Relaxed structures from a DFT study of Sc(CH3C(O)CHC(CH2)O) adsorbed on Al/Sc-terminated Al3Sc(111)

They can include metastable forms and reference structures, such as a clean host or a free molecule. Learned potentials proposed many of the starting structures, and made any amorphous part.

A slab (Al48C5H6O2Sc17), relaxed in rev-vdW-DF2 with the first 32 atoms held:
78
Lattice="11.5808 0 0 -5.7904 10.0292 0 0 0 27.5" pbc="T T F"
Sc 0 0 6
Al 2.895 0 6
Sc 5.79 0 6
Al 8.686 0 6
Al -1.448 2.507 6
Al 1.448 2.507 6
Al 4.343 2.507 6
Al 7.238 2.507 6
Sc -2.895 5.015 6
Al 0 5.015 6
Sc 2.895 5.015 6
Al 5.79 5.015 6
Al -4.343 7.522 6
Al -1.448 7.522 6
Al 1.448 7.522 6
Al 4.343 7.522 6
Al 1.448 0.836 8.364
Al 4.343 0.836 8.364
Al 7.238 0.836 8.364
Al 10.133 0.836 8.364
Sc 0 3.343 8.364
Al 2.895 3.343 8.364
Sc 5.79 3.343 8.364
Al 8.686 3.343 8.364
Al -1.448 5.85 8.364
Al 1.448 5.85 8.364
Al 4.343 5.85 8.364
Al 7.238 5.85 8.364
Sc -2.895 8.358 8.364
Al 0 8.358 8.364
Sc 2.895 8.358 8.364
Al 5.79 8.358 8.364
Sc 2.885 1.645 10.67
Sc 8.68 1.688 10.747
Sc 0.006 6.677 10.745
Sc 5.795 6.703 10.691
Al -0.009 1.7 10.763
Al 5.791 1.701 10.753
Al -1.435 4.169 10.757
Al 1.436 4.166 10.837
Al 4.312 4.193 10.772
Al 7.198 4.168 10.769
Al -2.885 6.714 10.771
Al 2.899 6.689 10.801
Al -4.316 9.168 10.758
Al -1.47 9.164 10.766
Al 1.466 9.192 10.756
Al 4.292 9.176 10.775
Al 4.278 2.448 13.013
Sc 5.781 10.013 13.043
Sc 5.785 0.022 13.077
Al 1.413 2.418 13.142
Sc 8.681 5.009 13.077
Al 5.824 5.098 13.074
Al 1.493 7.646 13.121
Al -0.04 4.958 13.249
Al 4.334 7.567 13.208
Al -2.917 9.973 13.216
Al 8.688 0.003 13.272
Al -1.412 2.531 13.264
Al 7.239 2.511 13.281
Al -4.326 7.545 13.254
Al -1.45 7.521 13.282
Sc 2.89 4.987 13.448
Sc 5.175 3.509 15.38
O 3.496 4.663 15.544
C 1.223 5.199 15.508
H 1.494 6.258 15.562
H 0.208 4.971 15.842
C 2.234 4.277 15.862
C 1.98 2.992 16.425
O 4.217 2.203 16.494
H 0.941 2.771 16.669
H -2.938 9.948 16.722
C 2.935 2.046 16.753
C 2.57 0.745 17.397
H 1.496 0.677 17.613
H 3.141 0.61 18.329

A slab (Al48C5H6O2Sc17), relaxed in rev-vdW-DF2 with the first 32 atoms held:
78
Lattice="11.5808 0 0 -5.7904 10.0292 0 0 0 27.5" pbc="T T F"
Sc 0 0 6
Al 2.895 0 6
Sc 5.79 0 6
Al 8.686 0 6
Al -1.448 2.507 6
Al 1.448 2.507 6
Al 4.343 2.507 6
Al 7.238 2.507 6
Sc -2.895 5.015 6
Al 0 5.015 6
Sc 2.895 5.015 6
Al 5.79 5.015 6
Al -4.343 7.522 6
Al -1.448 7.522 6
Al 1.448 7.522 6
Al 4.343 7.522 6
Al 1.448 0.836 8.364
Al 4.343 0.836 8.364
Al 7.238 0.836 8.364
Al 10.133 0.836 8.364
Sc 0 3.343 8.364
Al 2.895 3.343 8.364
Sc 5.79 3.343 8.364
Al 8.686 3.343 8.364
Al -1.448 5.85 8.364
Al 1.448 5.85 8.364
Al 4.343 5.85 8.364
Al 7.238 5.85 8.364
Sc -2.895 8.358 8.364
Al 0 8.358 8.364
Sc 2.895 8.358 8.364
Al 5.79 8.358 8.364
Sc 2.906 1.657 10.69
Sc 8.692 1.672 10.741
Sc -0.018 6.706 10.677
Sc 5.778 6.686 10.731
Al 0.002 1.709 10.768
Al 5.795 1.723 10.777
Al -1.428 4.162 10.756
Al 1.472 4.196 10.778
Al 4.335 4.181 10.804
Al 7.217 4.164 10.763
Al -2.912 6.72 10.767
Al 2.889 6.694 10.834
Al -4.327 9.171 10.767
Al -1.483 9.181 10.762
Al 1.475 9.186 10.765
Al 4.317 9.181 10.762
Sc 5.783 0.012 13.049
Al -0.029 5.097 13.016
Sc -0.002 0.003 13.077
Al 1.493 2.421 13.069
Al 5.858 4.935 13.124
Sc -2.873 5.008 13.087
Al 4.388 2.498 13.189
Al -1.481 7.562 13.217
Al 1.412 7.593 13.157
Al 4.321 7.584 13.21
Al -2.898 9.995 13.241
Al 7.235 2.505 13.279
Al 10.125 2.501 13.267
Al -4.342 7.531 13.275
Al 2.891 9.994 13.268
Sc 2.864 5.019 13.505
Sc 0.369 3.758 15.382
O 2.227 4.571 15.569
H 4.638 5.397 15.624
C 3.891 6.194 15.647
C 2.571 5.835 15.939
H 4.248 7.181 15.944
O -0.248 5.225 16.526
C 1.591 6.728 16.478
H -1.496 7.577 16.701
H 1.942 7.728 16.734
C 0.282 6.409 16.779
C -0.654 7.404 17.392
H -0.16 8.361 17.6
H -1.079 7 18.323

A slab (Al48C5H6O2Sc17), relaxed in rev-vdW-DF2 with the first 32 atoms held:
78
Lattice="11.5808 0 0 -5.7904 10.0292 0 0 0 27.5" pbc="T T F"
Sc 0 0 6
Al 2.895 0 6
Sc 5.79 0 6
Al 8.686 0 6
Al -1.448 2.507 6
Al 1.448 2.507 6
Al 4.343 2.507 6
Al 7.238 2.507 6
Sc -2.895 5.015 6
Al 0 5.015 6
Sc 2.895 5.015 6
Al 5.79 5.015 6
Al -4.343 7.522 6
Al -1.448 7.522 6
Al 1.448 7.522 6
Al 4.343 7.522 6
Al 1.448 0.836 8.364
Al 4.343 0.836 8.364
Al 7.238 0.836 8.364
Al 10.133 0.836 8.364
Sc 0 3.343 8.364
Al 2.895 3.343 8.364
Sc 5.79 3.343 8.364
Al 8.686 3.343 8.364
Al -1.448 5.85 8.364
Al 1.448 5.85 8.364
Al 4.343 5.85 8.364
Al 7.238 5.85 8.364
Sc -2.895 8.358 8.364
Al 0 8.358 8.364
Sc 2.895 8.358 8.364
Al 5.79 8.358 8.364
Sc 2.912 1.669 10.691
Sc 8.658 1.677 10.675
Sc 0.004 6.679 10.743
Sc 5.784 6.698 10.736
Al -0.003 1.642 10.774
Al 5.782 1.709 10.762
Al -1.423 4.17 10.756
Al 1.415 4.156 10.769
Al 4.369 4.177 10.767
Al 7.198 4.176 10.767
Al -2.892 6.709 10.76
Al 2.892 6.712 10.761
Al -4.348 9.199 10.798
Al -1.491 9.162 10.777
Al 1.465 9.174 10.763
Al 4.329 9.194 10.833
Sc 5.774 0 13.047
Al 10.046 2.489 13.014
Al 8.6 0 13.147
Al 1.544 2.507 13.073
Sc -2.879 4.997 13.085
Sc 2.891 5.014 13.077
Al -4.229 7.502 13.117
Al 4.371 2.527 13.241
Al 7.185 2.516 13.216
Al 4.279 7.511 13.226
Al -2.866 9.994 13.19
Al 0 5.016 13.275
Al 5.782 5.007 13.275
Al -1.443 7.523 13.281
Al 1.478 7.542 13.268
Sc 11.557 0.017 13.474
Sc -0.181 2.771 15.383
O 0.023 0.748 15.552
H 6.268 8.265 15.59
C 5.207 8.528 15.576
H 4.523 7.737 15.889
C 4.875 9.855 15.896
C 9.41 0.232 16.443
O 9.812 2.571 16.518
H 7.148 2.492 16.703
H 2.921 9.46 16.688
C 9.044 1.525 16.763
C 7.721 1.842 17.386
H 7.135 0.938 17.593
H 7.867 2.406 18.32

A slab (Al48C5H6O2Sc17), relaxed in rev-vdW-DF2 with the first 32 atoms held:
78
Lattice="11.5808 0 0 -5.7904 10.0292 0 0 0 27.5" pbc="T T F"
Sc 0 0 6
Al 2.895 0 6
Sc 5.79 0 6
Al 8.686 0 6
Al -1.448 2.507 6
Al 1.448 2.507 6
Al 4.343 2.507 6
Al 7.238 2.507 6
Sc -2.895 5.015 6
Al 0 5.015 6
Sc 2.895 5.015 6
Al 5.79 5.015 6
Al -4.343 7.522 6
Al -1.448 7.522 6
Al 1.448 7.522 6
Al 4.343 7.522 6
Al 1.448 0.836 8.364
Al 4.343 0.836 8.364
Al 7.238 0.836 8.364
Al 10.133 0.836 8.364
Sc 0 3.343 8.364
Al 2.895 3.343 8.364
Sc 5.79 3.343 8.364
Al 8.686 3.343 8.364
Al -1.448 5.85 8.364
Al 1.448 5.85 8.364
Al 4.343 5.85 8.364
Al 7.238 5.85 8.364
Sc -2.895 8.358 8.364
Al 0 8.358 8.364
Sc 2.895 8.358 8.364
Al 5.79 8.358 8.364
Sc 8.687 1.642 10.678
Sc 2.9 1.692 10.71
Sc 0.01 6.69 10.691
Sc 5.796 6.67 10.742
Al -4.319 9.198 10.742
Al -1.47 9.208 10.741
Al -0.006 1.726 10.77
Al 5.793 1.697 10.783
Al -1.476 4.172 10.803
Al 1.43 4.163 10.758
Al 4.354 4.168 10.77
Al 7.242 4.165 10.848
Al -2.899 6.677 10.771
Al 2.907 6.712 10.787
Al 1.474 9.171 10.778
Al 4.314 9.167 10.768
Sc 11.563 0.027 13.042
Al -1.539 7.633 12.994
Al 0.033 4.888 13.062
Sc 2.879 5.016 13.098
Al -4.335 7.674 13.104
Sc -0.006 10.007 13.095
Al 2.872 0.045 13.228
Al 7.251 2.429 13.168
Al 10.119 2.498 13.22
Al 2.883 10.002 13.246
Al 1.439 2.491 13.262
Al 4.377 2.532 13.264
Al 5.751 4.987 13.254
Al 1.477 7.541 13.263
Al 4.347 7.525 13.279
Sc -2.895 5.082 13.441
Sc -0.546 6.57 15.335
C 6.979 5.103 15.48
O -2.295 5.498 15.51
H 7.186 4.033 15.591
H 5.988 5.408 15.827
C 8.052 5.969 15.816
C -3.699 7.266 16.382
O -1.41 7.888 16.506
H 6.858 7.56 16.614
H 3.194 0.237 16.734
C -2.685 8.139 16.735
C -2.968 9.457 17.385
H -4.039 9.607 17.565
H -2.421 9.533 18.338

A slab (Al48C5H6O2Sc17), relaxed in rev-vdW-DF2 with the first 32 atoms held:
78
Lattice="11.5808 0 0 -5.7904 10.0292 0 0 0 27.5" pbc="T T F"
Sc 0 0 6
Al 2.895 0 6
Sc 5.79 0 6
Al 8.686 0 6
Al -1.448 2.507 6
Al 1.448 2.507 6
Al 4.343 2.507 6
Al 7.238 2.507 6
Sc -2.895 5.015 6
Al 0 5.015 6
Sc 2.895 5.015 6
Al 5.79 5.015 6
Al -4.343 7.522 6
Al -1.448 7.522 6
Al 1.448 7.522 6
Al 4.343 7.522 6
Al 1.448 0.836 8.364
Al 4.343 0.836 8.364
Al 7.238 0.836 8.364
Al 10.133 0.836 8.364
Sc 0 3.343 8.364
Al 2.895 3.343 8.364
Sc 5.79 3.343 8.364
Al 8.686 3.343 8.364
Al -1.448 5.85 8.364
Al 1.448 5.85 8.364
Al 4.343 5.85 8.364
Al 7.238 5.85 8.364
Sc -2.895 8.358 8.364
Al 0 8.358 8.364
Sc 2.895 8.358 8.364
Al 5.79 8.358 8.364
Sc 2.877 1.672 10.69
Sc 8.712 1.68 10.672
Sc 0.001 6.704 10.748
Sc 5.774 6.679 10.745
Al 5.792 1.644 10.77
Al 0.007 1.712 10.761
Al -1.414 4.181 10.764
Al 1.417 4.18 10.771
Al 4.37 4.158 10.767
Al 7.206 4.17 10.755
Al -2.907 6.713 10.758
Al 2.893 6.709 10.76
Al -4.309 9.165 10.771
Al -1.455 9.199 10.798
Al 1.46 9.193 10.831
Al 4.321 9.178 10.762
Sc 0.015 0.003 13.045
Al 7.33 2.491 13.018
Al 8.766 0.012 13.129
Al 4.252 2.509 13.064
Sc 2.902 5.016 13.081
Sc 8.67 5.003 13.078
Al -1.58 7.505 13.121
Al -1.392 2.534 13.211
Al -2.934 10 13.2
Al 1.424 2.513 13.252
Al -0.005 5.01 13.279
Al 5.783 5.01 13.279
Al 1.507 7.53 13.261
Al 4.308 7.543 13.262
Al 7.227 7.523 13.268
Sc 5.817 0.013 13.434
Sc 5.933 2.73 15.38
O 5.796 0.694 15.532
C 0.707 8.492 15.469
H -0.34 8.188 15.565
H 1.422 7.741 15.817
C 0.99 9.837 15.828
C 8.014 0.24 16.393
O 7.548 2.565 16.483
H 2.946 9.488 16.63
C 8.338 1.541 16.74
H -1.376 2.566 16.745
C 9.636 1.885 17.401
H 10.244 0.995 17.604
H 9.45 2.425 18.342
